Relaxed surfaces of PtPb7Ti16O40 (Amm2)

Miller indices refer to the conventional cell with roughly a = 11.5 Å, b = 14.9 Å, c = 10.1 Å. A slab's termination, or an adsorbate's site, needn't be the most stable one. Unless it was free, the lattice is the bulk crystal's, which may come from another functional.

A (001) slab (80 O, 14 Pb, 2 Pt and 32 Ti atoms), relaxed in r2SCAN with the first 47 atoms held:
128
Lattice="11.5857 0 0 0 14.7237 0 0 0 26.4251" pbc="T T F"
O 5.793 3.593 10.81
O 5.793 11.131 10.81
O 5.793 7.362 10.877
Ti 1.724 1.752 10.977
Ti 9.862 1.752 10.977
Ti 1.724 12.972 10.977
Ti 9.862 12.972 10.977
Ti 1.751 5.499 11.165
Ti 9.835 5.499 11.165
Ti 1.751 9.225 11.165
Ti 9.835 9.225 11.165
Pb 5.793 5.501 12.6
Pb 5.793 9.223 12.6
Pt 0 0 12.693
O 1.381 1.488 12.682
O 10.205 1.488 12.682
Pb 5.793 1.815 12.675
Pb 5.793 12.909 12.675
O 1.381 13.235 12.682
O 10.205 13.235 12.682
O 1.526 5.392 12.863
O 10.06 5.392 12.863
O 1.526 9.331 12.863
O 10.06 9.331 12.863
O 4.329 7.362 13.558
O 7.257 7.362 13.558
O 4.266 0 13.73
O 7.32 0 13.73
O 4.261 3.629 13.661
O 7.324 3.629 13.661
Pb 0 7.362 13.651
O 4.261 11.094 13.661
O 7.324 11.094 13.661
Pb 0 3.616 13.825
Pb 0 11.107 13.825
Ti 4.042 7.362 15.246
Ti 7.543 7.362 15.246
Ti 4.008 0 15.421
Ti 7.578 0 15.421
Ti 4.014 3.699 15.352
Ti 7.571 3.699 15.352
O 0 5.464 15.415
O 2.011 7.362 15.423
O 9.575 7.362 15.423
O 0 9.26 15.415
Ti 4.014 11.025 15.352
Ti 7.571 11.025 15.352
Pb 5.793 1.862 7.465
Pb 5.793 12.862 7.465
Pb 5.793 5.521 7.61
Pb 5.793 9.202 7.61
O 4.438 0 8.229
O 7.148 0 8.229
O 4.398 3.655 8.358
O 7.188 3.655 8.358
O 4.399 7.362 8.405
O 7.187 7.362 8.405
O 4.398 11.069 8.358
O 7.188 11.069 8.358
Ti 4.053 0 9.979
Ti 7.532 0 9.979
Ti 4.033 3.646 10.114
Ti 7.552 3.646 10.114
Ti 4.033 11.078 10.114
Ti 7.552 11.078 10.114
O 2.119 0 10.213
O 9.466 0 10.213
Ti 4.036 7.362 10.16
Ti 7.55 7.362 10.16
O 0 1.939 10.306
O 0 12.785 10.306
O 3.791 1.791 10.587
O 7.795 1.791 10.587
O 2.164 3.644 10.631
O 9.422 3.644 10.631
O 0 5.546 10.59
O 3.834 5.496 10.595
O 7.752 5.496 10.595
O 0 9.177 10.59
O 3.834 9.228 10.595
O 7.752 9.228 10.595
O 2.164 11.079 10.631
O 9.422 11.079 10.631
O 3.791 12.933 10.587
O 7.795 12.933 10.587
O 5.793 0 10.718
O 2.179 7.362 10.712
O 9.406 7.362 10.712
O 0 1.912 15.762
O 1.976 3.755 15.792
O 9.61 3.755 15.792
O 5.793 7.362 15.838
O 1.976 10.969 15.792
O 9.61 10.969 15.792
O 0 12.812 15.762
O 5.793 0 15.935
O 3.502 1.802 15.857
O 8.083 1.802 15.857
O 5.793 3.625 15.91
O 3.65 5.551 15.86
O 7.935 5.551 15.86
O 3.65 9.173 15.86
O 7.935 9.173 15.86
O 5.793 11.098 15.91
O 3.502 12.922 15.857
O 8.083 12.922 15.857
Ti 1.728 5.603 16.203
Ti 9.858 5.603 16.203
Ti 1.728 9.121 16.203
Ti 9.858 9.121 16.203
Ti 1.688 1.952 16.541
Ti 9.897 1.952 16.541
Ti 1.688 12.772 16.541
Ti 9.897 12.772 16.541
O 1.734 0 16.772
O 9.852 0 16.772
Pt 0 7.362 17.947
O 1.324 5.808 17.951
O 10.262 5.808 17.951
O 1.324 8.916 17.951
O 10.262 8.916 17.951
O 1.396 2.383 18.226
O 10.189 2.383 18.226
O 1.396 12.341 18.226
O 10.189 12.341 18.226
Pb 0 0 18.457
Pb 0 3.981 19.103
Pb 0 10.743 19.103

A (010) slab (80 O, 14 Pb, 2 Pt and 32 Ti atoms), relaxed in r2SCAN:
128
Lattice="10.5005 0 0 0 11.5857 0 0 0 29.5994" pbc="T T F"
O 2.88 5.793 7.026
O 2.727 2.346 7.337
O 2.727 9.24 7.337
Ti 2.187 4.112 7.545
Ti 2.187 7.473 7.545
Pb 5.661 0 7.591
O 0.488 4.247 7.698
O 0.488 7.339 7.698
O 7.685 0 8.879
Pb 9.84 5.793 8.923
O 2.641 0 9.035
O 4.91 1.514 9.011
O 4.91 10.072 9.011
Ti 3.145 1.765 9.053
Ti 3.145 9.821 9.053
O 8.068 3.446 9.34
O 2.864 3.93 9.284
O 2.864 7.655 9.284
O 8.068 8.14 9.34
Pb 4.686 5.793 9.421
Ti 8.432 1.663 9.618
Ti 8.432 9.923 9.618
O 10.121 1.421 9.955
O 10.121 10.165 9.955
O 2.693 2.11 11.011
Ti 7.352 3.995 11.028
O 5.659 4.296 10.963
O 5.659 7.289 10.963
Ti 7.352 7.591 11.028
O 2.693 9.475 11.011
Ti 2.196 4.037 11.101
O 0.508 4.363 11.051
O 3.026 5.793 11.139
O 8.027 5.793 11.07
O 0.508 7.223 11.051
Ti 2.196 7.549 11.101
Pb 5.628 0 11.237
O 7.475 1.908 11.216
O 7.475 9.677 11.216
Pt 10.06 0 11.344
Pb 9.949 5.793 12.696
O 10.004 1.413 12.816
O 10.004 10.172 12.816
O 4.782 1.482 12.942
Ti 3.081 1.747 12.857
O 7.963 3.698 12.901
O 7.963 7.887 12.901
Ti 3.081 9.838 12.857
O 4.782 10.104 12.942
O 2.381 0 12.953
Ti 8.271 1.723 12.985
O 2.704 3.745 12.965
O 2.704 7.841 12.965
Ti 8.271 9.862 12.985
O 7.444 0 13.082
Pb 4.684 5.793 13.111
Pb 0.572 0 14.71
O 2.516 2.035 14.789
O 7.766 2.035 14.81
Ti 2.136 4.021 14.82
Ti 7.386 4.021 14.78
O 0.447 4.257 14.813
O 5.697 4.257 14.786
O 2.86 5.793 14.812
O 8.11 5.793 14.787
O 0.447 7.329 14.813
O 5.697 7.329 14.786
Ti 2.136 7.565 14.82
Ti 7.386 7.565 14.78
O 2.516 9.551 14.789
O 7.766 9.551 14.81
Pb 5.822 0 14.889
O 2.194 0 16.518
Pb 9.934 5.793 16.489
O 7.631 0 16.646
Ti 3.021 1.723 16.614
O 7.954 3.745 16.634
O 7.954 7.841 16.634
Ti 3.021 9.862 16.614
O 10.032 1.482 16.658
Ti 8.331 1.747 16.742
O 2.713 3.698 16.698
O 2.713 7.887 16.698
Ti 8.331 9.838 16.742
O 10.032 10.104 16.658
O 4.754 1.413 16.783
O 4.754 10.172 16.783
Pb 4.699 5.793 16.903
Pt 4.81 0 18.255
Pb 0.378 0 18.362
O 2.225 1.908 18.383
O 2.225 9.677 18.383
Ti 7.446 4.037 18.498
O 5.758 4.363 18.549
O 2.776 5.793 18.529
O 8.276 5.793 18.46
O 5.758 7.223 18.549
Ti 7.446 7.549 18.498
O 7.943 2.11 18.588
Ti 2.102 3.995 18.572
O 0.409 4.296 18.636
O 0.409 7.289 18.636
Ti 2.102 7.591 18.572
O 7.943 9.475 18.588
O 4.871 1.421 19.645
O 4.871 10.165 19.645
Ti 3.182 1.663 19.982
Ti 3.182 9.923 19.982
Pb 9.936 5.793 20.179
O 2.818 3.446 20.26
O 8.115 3.93 20.315
O 8.115 7.655 20.315
O 2.818 8.14 20.26
Ti 8.395 1.765 20.546
Ti 8.395 9.821 20.546
O 7.891 0 20.564
O 10.161 1.514 20.588
O 10.161 10.072 20.588
O 2.434 0 20.721
Pb 4.589 5.793 20.677
O 5.738 4.247 21.901
O 5.738 7.339 21.901
Pb 0.411 0 22.008
Ti 7.437 4.112 22.055
Ti 7.437 7.473 22.055
O 7.977 2.346 22.263
O 7.977 9.24 22.263
O 8.13 5.793 22.573

A (011) slab (80 O, 14 Pb, 2 Pt and 32 Ti atoms), relaxed in r2SCAN with the first 60 atoms held:
128
Lattice="9.0422 0 0 0 11.5857 0 0 0 31.8092" pbc="T T F"
Pb 1.186 5.793 11.785
O 5.881 0 11.894
O 1.251 1.526 12.062
O 1.251 10.06 12.062
O 6.092 3.71 12.381
O 6.092 7.876 12.381
Ti 6.233 1.724 12.64
Ti 6.233 9.862 12.64
Ti 4.237 4.042 12.858
Ti 4.237 7.543 12.858
O 4.34 2.011 13.002
O 4.34 9.575 13.002
O 4.675 5.793 13.472
O 0.278 4.261 13.735
O 0.278 7.324 13.735
Pb 0.363 0 13.876
Pb 7.271 5.793 13.986
O 2.79 0 14.098
O 7.009 1.381 14.182
O 7.009 10.205 14.182
O 3.182 3.71 14.456
O 3.182 7.876 14.456
Ti 3.381 1.724 14.674
Ti 3.381 9.862 14.674
Pt 5.804 0 15.055
Ti 1.317 4.014 15.072
Ti 1.317 7.571 15.072
O 1.589 2.035 15.398
O 1.589 9.551 15.398
O 1.785 5.793 15.608
O 4.586 1.381 15.91
O 6.406 4.266 15.899
O 6.406 7.32 15.899
O 4.586 10.205 15.91
Pb 4.316 5.793 16.093
O 0.091 0 16.441
O 0.197 3.763 16.634
O 0.197 7.822 16.634
Ti 0.44 1.751 17.004
Ti 0.44 9.835 17.004
Ti 7.388 4.008 17.276
Ti 7.388 7.578 17.276
O 7.72 2.089 17.742
O 7.72 9.496 17.742
O 3.411 4.261 17.95
O 7.797 5.793 17.85
O 3.411 7.324 17.95
Pb 3.516 0 18.076
Pb 1.271 5.793 18.173
O 1.512 1.526 18.324
O 1.512 10.06 18.324
O 6.03 0 18.654
O 6.178 3.763 18.817
O 6.178 7.822 18.817
Ti 6.448 1.751 19.167
Ti 6.448 9.835 19.167
Ti 4.336 4.014 19.367
Ti 4.336 7.571 19.367
O 4.556 2.035 19.731
O 4.556 9.551 19.731
O 0.066 4.261 7.548
Pb 7.41 5.793 7.51
O 0.066 7.325 7.548
O 3.164 0 7.59
O 2.96 3.469 7.901
O 2.96 8.116 7.901
Ti 3.125 1.691 8.419
Ti 3.125 9.894 8.419
Ti 1.296 3.985 8.696
Ti 1.296 7.6 8.696
O 1.465 1.944 9.183
O 1.768 5.793 9.229
O 1.465 9.642 9.183
O 6.507 4.354 9.377
O 6.507 7.232 9.377
Pb 6.098 0 9.533
Pb 4.169 5.793 9.583
O 4.351 1.511 9.67
O 4.351 10.075 9.67
O 8.859 0 10.189
O 0.15 3.76 10.352
O 0.15 7.825 10.352
Ti 0.269 1.731 10.664
Ti 0.269 9.855 10.664
Ti 7.335 4.041 10.838
Ti 7.335 7.545 10.838
O 7.457 2.061 11.172
O 7.457 9.525 11.172
O 3.371 4.37 11.395
O 3.371 7.216 11.395
O 7.705 5.793 11.496
Pb 3.195 0 11.638
O 0.231 4.236 19.807
O 0.231 7.35 19.807
O 4.699 5.793 20.078
Pb 0.377 0 20.174
Pb 7.377 5.793 20.274
O 2.924 0 20.381
O 7.252 1.481 20.67
O 7.252 10.104 20.67
O 3.136 3.68 20.878
O 3.136 7.906 20.878
Ti 3.241 1.716 21.177
Ti 1.247 4.038 21.208
Ti 1.247 7.548 21.208
Ti 3.241 9.87 21.177
O 1.344 1.998 21.498
O 1.344 9.588 21.498
O 1.695 5.793 21.562
O 6.297 4.288 22.339
O 6.297 7.297 22.339
Pb 4.539 5.793 22.444
Pb 6.44 0 22.468
O 8.795 0 22.707
O 4.058 1.396 22.695
O 0.168 3.846 22.75
O 0.168 7.739 22.75
O 4.058 10.19 22.695
Ti 0.333 1.77 23.235
Ti 0.333 9.815 23.235
Pt 2.831 0 23.516
Ti 7.562 4.102 23.554
Ti 7.562 7.483 23.554
O 7.769 2.33 24.087
O 7.769 9.255 24.087
O 1.646 1.423 24.307
O 1.646 10.163 24.307
O 7.571 5.793 24.369

A (102) slab (120 O, 21 Pb, 3 Pt and 48 Ti atoms), relaxed in r2SCAN with the first 71 atoms held:
192
Lattice="14.7237 0 0 7.3619 12.7198 0 0 0 28.8251" pbc="T T F"
O 1.88 1.645 11.911
O 12.844 1.645 11.911
O 5.575 1.71 11.897
O 9.149 1.71 11.897
O 7.362 3.469 12.132
O 3.731 3.301 12.444
O 10.993 3.301 12.444
O 14.724 3.161 12.62
Pb 9.223 11.742 12.782
Pb 20.225 11.742 12.782
Pb 12.909 11.711 12.851
Pb 16.538 11.711 12.851
Ti 5.61 3.398 12.983
Ti 9.114 3.398 12.983
O 5.464 5.304 12.955
O 9.26 5.304 12.955
Ti 12.861 3.295 13.144
Ti 16.587 3.295 13.144
O 11.094 9.909 13.116
O 18.353 9.909 13.116
O 7.362 10.013 13.05
O 14.724 9.884 13.181
O 12.818 5.163 13.265
O 16.629 5.163 13.265
O 7.362 7.132 13.792
O 10.993 7.008 14.124
O 18.455 7.008 14.124
O 14.724 6.968 14.344
O 7.362 12.68 14.259
Ti 5.61 6.538 14.406
Ti 9.114 6.538 14.406
O 11.094 12.699 14.381
O 14.724 12.666 14.442
O 18.353 12.699 14.381
Ti 7.362 9.055 14.469
Ti 12.861 6.485 14.589
Ti 16.587 6.485 14.589
Ti 11.025 8.986 14.555
Ti 14.724 8.951 14.615
Ti 18.423 8.986 14.555
O 5.873 3.007 14.678
O 8.85 3.007 14.678
O 1.969 2.8 14.783
O 12.754 2.8 14.783
O 5.575 8.468 14.959
O 9.149 8.468 14.959
O 12.844 8.501 15.018
O 16.603 8.501 15.018
Pt 7.362 4.26 15.258
O 5.873 5.522 15.818
O 8.85 5.522 15.818
O 7.362 10.339 15.878
O 10.955 10.313 15.934
O 18.492 10.313 15.934
Ti 7.362 12.244 15.915
O 12.754 5.579 16.043
O 16.693 5.579 16.043
O 14.724 10.286 15.995
Ti 11.025 12.226 16.023
Ti 18.423 12.226 16.023
Pb 14.724 3.864 16.131
Ti 14.724 12.203 16.089
Pb 3.745 3.793 16.289
Pb 10.978 3.793 16.289
O 12.844 12.197 16.693
O 16.603 12.197 16.693
O 9.149 12.263 16.679
O 20.298 12.263 16.679
O 14.724 1.302 16.914
O 3.631 1.134 17.226
O 11.093 1.134 17.226
O 14.724 5.238 7.482
O 3.578 5.162 7.804
O 11.146 5.162 7.804
O 7.362 5.16 7.887
O 12.803 7.514 8.049
O 16.644 7.514 8.049
Pb 5.5 1.295 8.112
Pb 9.224 1.295 8.112
Ti 12.962 5.693 8.145
Ti 16.485 5.693 8.145
Pb 1.829 1.261 8.237
Pb 12.895 1.261 8.237
O 14.724 12.449 8.216
Ti 5.474 5.546 8.324
Ti 9.25 5.546 8.324
O 11.064 12.366 8.329
O 18.383 12.366 8.329
O 5.497 7.357 8.419
O 9.226 7.357 8.419
O 7.362 12.337 8.371
O 14.724 9.487 8.89
O 11.086 9.347 9.292
O 18.361 9.347 9.292
Ti 12.973 8.749 9.371
Ti 16.474 8.749 9.371
O 7.362 9.321 9.383
O 7.362 2.09 9.453
O 3.68 2.081 9.582
O 11.044 2.081 9.582
O 14.724 2.068 9.64
Ti 5.478 8.727 9.636
Ti 9.246 8.727 9.636
Ti 14.724 11.302 9.59
Ti 11.083 11.244 9.72
Ti 18.365 11.244 9.72
Ti 7.362 11.216 9.76
O 13.189 5.332 9.892
O 16.258 5.332 9.892
O 5.399 5.073 9.995
O 9.325 5.073 9.995
O 12.935 10.821 10.014
O 16.513 10.821 10.014
O 9.232 10.848 10.088
O 20.215 10.848 10.088
Pt 14.724 6.567 10.381
O 13.212 7.842 10.859
O 16.236 7.842 10.859
O 5.408 7.873 11.112
O 9.316 7.873 11.112
O 14.724 12.547 11.073
Ti 7.362 1.69 11.168
O 7.362 12.492 11.208
O 11.122 12.511 11.166
O 18.325 12.511 11.166
Ti 3.712 1.675 11.294
Ti 11.012 1.675 11.294
Pb 7.362 6.075 11.278
Ti 14.724 1.652 11.357
Pb 3.579 6.066 11.423
Pb 11.144 6.066 11.423
O 7.362 1.032 17.347
Ti 1.766 1.233 17.728
Ti 12.958 1.233 17.728
O 1.87 3.112 17.707
O 12.853 3.112 17.707
Pb 5.538 9.515 17.721
Pb 9.186 9.515 17.721
Pb 12.881 9.546 17.706
Pb 16.566 9.546 17.706
O 14.724 7.772 17.829
Ti 5.528 1.134 17.907
Ti 9.195 1.134 17.907
O 10.886 7.594 17.891
O 18.561 7.594 17.891
O 5.466 2.99 17.967
O 9.257 2.99 17.967
O 7.362 7.726 18.09
O 14.724 4.863 18.622
O 3.637 4.699 18.894
O 11.087 4.699 18.894
O 14.724 10.48 19.046
O 10.991 10.456 19.093
O 18.456 10.456 19.093
Ti 12.931 4.37 19.183
Ti 16.517 4.37 19.183
O 7.362 10.473 19.15
Ti 14.724 6.862 19.281
Ti 10.955 6.734 19.356
Ti 18.493 6.734 19.356
O 1.555 0.881 19.472
O 13.169 0.881 19.472
Ti 5.463 4.059 19.499
Ti 9.261 4.059 19.499
O 5.58 0.766 19.605
O 9.144 0.766 19.605
O 12.882 6.232 19.633
O 16.566 6.232 19.633
Ti 7.362 6.897 19.585
O 5.671 5.974 19.671
O 9.053 5.974 19.671
O 7.362 3.703 19.863
Pt 14.724 2.065 20.053
O 13.142 3.237 20.617
O 16.305 3.237 20.617
O 10.904 8.092 20.584
O 18.544 8.092 20.584
O 14.724 8.155 20.565
Ti 14.724 9.955 20.735
O 7.362 8.217 20.792
Ti 11.013 9.917 20.766
Ti 18.434 9.917 20.766
Ti 7.362 10.06 20.837
Pb 7.362 1.636 20.887
O 4.805 3.164 20.872
O 9.919 3.164 20.872
Pb 3.269 1.583 21.104
Pb 11.455 1.583 21.104
O 12.871 10.274 21.245
O 16.577 10.274 21.245
O 9.225 10.382 21.327
O 20.222 10.382 21.327
